Relaxed surfaces of Y2Mo3O12 (C2/c)

Miller indices refer to the conventional cell with roughly a = 7.5 Å, b = 11.2 Å, c = 11.2 Å, beta = 109.8°. A slab's termination, or an adsorbate's site, needn't be the most stable one. Unless it was free, the lattice is the bulk crystal's, which may come from another functional.

A (010) slab (12 Mo, 48 O and 8 Y atoms), relaxed in r2SCAN:
68
Lattice="7.4976 0 0 3.7178 10.7349 0 0 0 25.8677" pbc="T T F"
O 0.766 0.324 7.496
O 8.59 5.043 7.496
O 4.776 1.165 7.865
O 4.581 4.202 7.865
O 8.265 7.717 8.013
O 4.81 8.385 8.013
Mo 4.678 2.684 8.782
Mo 8.422 6.11 8.782
Mo 4.652 9.992 8.782
Y 4.678 6.294 8.887
Y 8.397 9.808 8.887
O 6.742 5.812 9.513
O 6.332 10.29 9.513
O 2.594 6.27 9.56
O 10.48 9.832 9.56
O 3.231 2.56 9.801
O 6.126 2.807 9.801
O 0.73 0.89 10.491
O 8.627 4.478 10.491
O 5.162 7.739 10.626
O 7.912 8.363 10.626
O 4.92 0.475 10.711
O 4.437 4.892 10.711
Mo 6.641 0.693 11.357
Mo 2.715 4.674 11.357
Y 2.814 0.994 11.495
Y 6.543 4.374 11.495
Mo 6.537 8.051 11.655
O 6.592 2.184 12.317
O 2.765 3.184 12.317
O 2.419 5.942 12.494
O 6.99 6.497 12.461
O 6.084 9.605 12.461
O 10.656 10.161 12.494
O 4.308 0.574 13.374
O 1.383 1.13 13.407
O 7.974 4.238 13.407
O 5.048 4.793 13.374
O 4.702 7.551 13.551
O 8.372 8.551 13.551
Mo 0.929 2.684 14.212
Y 8.421 6.361 14.373
Y 4.653 9.741 14.373
Mo 4.751 6.061 14.51
Mo 8.323 10.042 14.51
O 7.052 2.372 15.241
O 2.304 2.996 15.241
O 3.03 5.843 15.157
O 10.044 10.26 15.157
O 6.338 6.257 15.376
O 6.737 9.845 15.376
O 8.838 7.928 16.067
O 4.236 8.175 16.067
O 4.484 0.903 16.308
O 4.873 4.464 16.308
O 1.134 0.445 16.355
O 8.222 4.923 16.355
Y 6.568 0.927 16.98
Y 2.789 4.441 16.98
Mo 2.814 0.743 17.086
Mo 6.542 4.625 17.086
Mo 2.788 8.051 17.086
O 2.657 2.35 17.855
O 6.699 3.018 17.855
O 2.886 6.533 18.002
O 10.189 9.569 18.002
O 6.374 5.692 18.372
O 6.7 10.411 18.372

A (110) slab (12 Mo, 48 O and 8 Y atoms), relaxed in r2SCAN:
68
Lattice="6.7798 0 0 2.0557 11.173 0 0 0 29.2865" pbc="T T F"
O 2.266 10.354 7.415
O 5.555 4.228 8.598
O 1.764 7.853 8.717
Mo 2.083 9.624 8.923
O 2.084 3.805 9.618
O 3.593 9.76 9.864
O 7.662 10.534 9.933
Y 1.704 6.078 9.975
O 3.916 5.858 10.148
Mo 5.11 4.538 10.197
O 6.885 2.004 10.382
Mo 1.701 2.57 10.82
O 6.963 7.701 10.873
O 2.706 1.045 11.008
O 4.429 3.072 10.977
O 6.67 5.053 11.018
Y 5.034 0.95 11.376
Y 3.794 10.272 11.973
O 2.087 6.273 12.185
O 4.32 7.985 12.217
O 6.042 10.083 12.184
O 1.599 3.353 12.394
Mo 7.019 8.573 12.358
O 1.876 9.149 12.57
O 0.241 0.751 12.726
O 4.793 5.327 12.959
Mo 3.644 6.625 13.1
Y 7.127 5.078 13.353
O 4.436 1.142 13.65
O 6.664 7.402 13.699
O 4.117 10.858 14.224
O 6.445 3.062 14.271
Mo 0.499 1.513 14.383
O 2.327 5.52 14.521
O 3.874 7.386 14.765
Mo 3.646 0.219 14.903
O 6.536 9.843 15.015
O 2.084 2.047 15.063
O 6.49 0.59 15.636
O 6.317 5.503 15.587
Y 5.854 7.827 15.934
Mo 2.557 6.28 16.187
O 1.408 7.578 16.327
O 3.904 0.981 16.56
O 4.325 3.756 16.717
Mo 5.962 4.332 16.929
O 4.602 9.552 16.893
O 6.939 2.822 17.103
O 1.881 4.92 17.069
O 4.114 6.632 17.102
Y 2.407 2.633 17.314
Y 5.891 0.782 17.91
O 1.44 0.687 18.279
O 6.311 7.852 18.268
O 8.553 9.833 18.31
O 6.018 5.204 18.413
Mo 4.5 10.335 18.466
O 6.096 10.901 18.905
O 2.286 7.047 19.138
Mo 7.871 8.368 19.09
Y 4.498 6.827 19.312
O 5.319 2.371 19.353
O 2.608 3.145 19.422
O 4.117 9.1 19.668
Mo 4.119 3.281 20.364
O 4.437 5.052 20.569
O 7.426 8.677 20.688
O 3.936 2.551 21.872

A (021) slab (18 Mo, 72 O and 12 Y atoms), relaxed in r2SCAN:
102
Lattice="7.4976 0 0 -0.031 12.1306 0 0 0 33.3629" pbc="T T F"
O 1.654 9.445 7.547
Mo 1.272 9.947 9.107
O 1.024 11.733 9.12
O 4.873 0.268 9.184
O 7.257 9.117 9.691
O 1.659 6.984 9.757
O 4.706 7.147 9.884
O 2.624 9.558 10.221
Mo 3.137 6.797 10.678
Y 6.788 7.305 10.731
Mo 4.765 0.625 10.819
Y 1.029 0.799 10.924
O 4.735 2.405 10.9
O 1.201 3.053 10.919
O 3.24 5.08 11.114
O 3.086 0.151 11.409
O 6.469 0.385 11.587
O 4.924 10.641 11.598
O 0.498 5.683 11.787
O 0.769 10.863 11.926
O 2.997 7.739 12.201
Mo 0.92 4.068 12.333
O 6.616 8.706 12.432
Y 2.854 10.028 12.421
Mo 6.541 10.497 12.446
Y 4.598 3.936 12.549
O 5.28 6.269 12.563
O 6.867 3.483 12.922
O 1.393 1.317 13.188
O 2.388 4.01 13.441
O 4.138 1.915 13.524
Mo 4.711 7.241 14.006
O 4.307 9.018 14.065
O 6.246 10.99 14.076
Mo 2.764 1.121 14.245
O 1.261 9.583 14.229
O 3.195 11.51 14.29
O 3.34 6.431 14.728
O 5.013 4.335 14.797
O 0.513 4.834 15.091
O 6.003 7.07 15.165
O 2.33 2.07 15.73
Mo 6.525 4.231 15.814
Y 2.744 4.453 15.805
Mo 0.942 10.085 15.852
Y 4.684 10.454 15.878
O 0.873 11.861 15.928
O 4.826 0.614 16.104
O 6.868 2.554 16.228
O 6.746 9.631 16.39
O 1.087 8.028 16.637
O 2.569 9.948 16.726
O 4.407 8.345 16.973
O 4.316 3.292 17.135
O 6.359 5.232 17.259
O 2.783 6.116 17.435
Mo 4.659 1.615 17.549
Y 6.469 7.523 17.485
Mo 2.714 7.892 17.511
Y 0.943 1.393 17.558
O 1.357 3.776 17.633
O 5.15 10.906 18.198
O 3.174 1.012 18.272
O 6.171 1.511 18.566
O 0.316 11.546 18.635
Mo 0.923 4.725 19.118
O 0.461 6.466 19.073
O 2.394 8.394 19.134
O 4.908 6.986 19.287
O 6.846 8.958 19.298
Mo 6.442 10.736 19.357
O 7.046 3.931 19.839
O 1.299 1.836 19.921
O 2.294 4.529 20.175
O 4.318 2.363 20.441
Y 6.587 1.91 20.814
O 5.874 11.708 20.8
Mo 4.613 7.48 20.917
Y 0.802 7.948 20.942
O 4.537 9.27 20.931
Mo 2.766 1.778 21.03
O 0.659 10.237 21.162
O 2.887 7.113 21.437
O 3.189 0.162 21.575
O 4.715 5.461 21.776
O 6.23 7.335 21.765
O 0.601 5.695 21.954
O 0.447 0.766 22.249
O 2.485 2.793 22.444
Y 2.657 5.047 22.439
O 6.45 3.441 22.463
Mo 6.419 5.221 22.544
Y 4.366 10.672 22.632
Mo 0.519 11.18 22.685
O 1.032 8.419 23.142
O 6.448 10.83 23.478
O 1.997 10.993 23.605
O 3.896 8.86 23.672
O 6.312 5.578 24.179
O 2.632 6.243 24.243
Mo 2.384 8.029 24.256
O 2.002 8.532 25.816

A (11-1) slab (12 Mo, 48 O and 8 Y atoms), relaxed in r2SCAN with the first 42 atoms held:
68
Lattice="6.7798 0 0 -2.0899 11.1874 0 0 0 30.5824" pbc="T T F"
O 2.461 6.912 11.967
Y -0.428 10.255 12.013
O 1.976 10.017 12.117
O 4.566 8.745 12.234
O 0.124 2.443 12.354
O 2.714 1.171 12.471
Y 5.118 0.933 12.575
O 2.229 4.275 12.621
O -0.296 6.375 12.894
Mo 1.731 2.585 13.018
Mo 5.179 4.573 13.495
O 0.228 0.086 13.645
O 4.543 2.928 13.603
Y 1.68 6.079 14.099
O 4.014 5.625 14.236
O -0.054 9.66 14.238
O 2.295 8.296 14.369
O -0.055 4.469 14.485
O 2.36 11.105 14.624
O 1.657 2.412 14.752
Mo 1.525 9.679 15.156
Mo -1.559 10.937 15.426
O 0.399 7.016 15.83
O 4.385 9.511 15.959
O 2.111 4.96 16.097
O 6.541 1.132 16.213
O 4.821 3.803 16.346
O 0.02 10.956 16.344
Y 0.375 3.35 16.483
O 1.827 9.343 16.938
O 4.292 6.501 16.979
Mo 3.656 4.856 17.088
Mo 0.325 6.844 17.565
O 2.352 3.054 17.689
O -0.173 5.154 17.962
Y 3.717 8.496 18.007
O -0.658 8.258 18.111
O 1.932 6.986 18.229
O 4.269 0.684 18.348
O 4.77 10.599 18.466
O -0.405 2.516 18.615
Y 0.394 10.361 18.57
O 3.389 1.27 7.968
Mo 3.168 1.376 9.631
O 3.052 8.757 9.853
O 2.722 3.091 10.041
O 1.901 0.19 10.131
O 4.794 6.585 10.125
O 0.754 5.641 10.236
O 4.745 1.045 10.443
Y 3.021 5.177 10.62
O 0.137 8.278 10.94
Mo -0.461 6.616 11.052
Mo 2.949 8.603 11.53
O 5.016 4.713 11.695
O 3.819 4.716 18.887
Mo 5.886 0.826 19.052
Mo 2.516 2.813 19.53
O 1.919 1.151 19.642
Y 5.815 4.252 19.962
O 4.091 8.384 20.139
O 1.301 3.788 20.346
O 4.041 2.844 20.458
O -0.666 6.338 20.541
O 0.154 9.239 20.451
O 5.784 0.672 20.729
Mo -1.112 8.053 20.951
O -1.333 8.159 22.614
